Relaxed structures from a DFT study of the extrinsic stacking fault on (1 1 1) with displacement vector 1/6[1 1 -2] on each of two planes in fcc Rh

They can include metastable forms and reference structures, such as a clean host or a free molecule. Learned potentials proposed many of the starting structures, and made any amorphous part.

The faulted cell (Rh20), relaxed in r2SCAN:
20
Lattice="2.6874 0 -0.0001 1.3437 2.3274 -0.0001 -0.0016 -0.0009 43.8984" pbc="T T T"
Rh 0 0 0
Rh 1.343 0.775 2.195
Rh 2.687 1.549 4.39
Rh 1.342 2.323 6.577
Rh 1.343 0.77 8.78
Rh 1.344 2.321 10.974
Rh 2.687 1.545 13.167
Rh 1.344 2.322 15.371
Rh 1.342 0.772 17.559
Rh 2.686 1.549 19.754
Rh 4.029 2.326 21.949
Rh 1.342 0.776 24.145
Rh 2.685 1.554 26.34
Rh 2.684 0.004 28.528
Rh 1.341 0.781 30.732
Rh 2.684 0.005 32.925
Rh 2.685 1.556 35.118
Rh 2.686 0.003 37.322
Rh 1.341 0.776 39.509
Rh 2.685 1.551 41.703
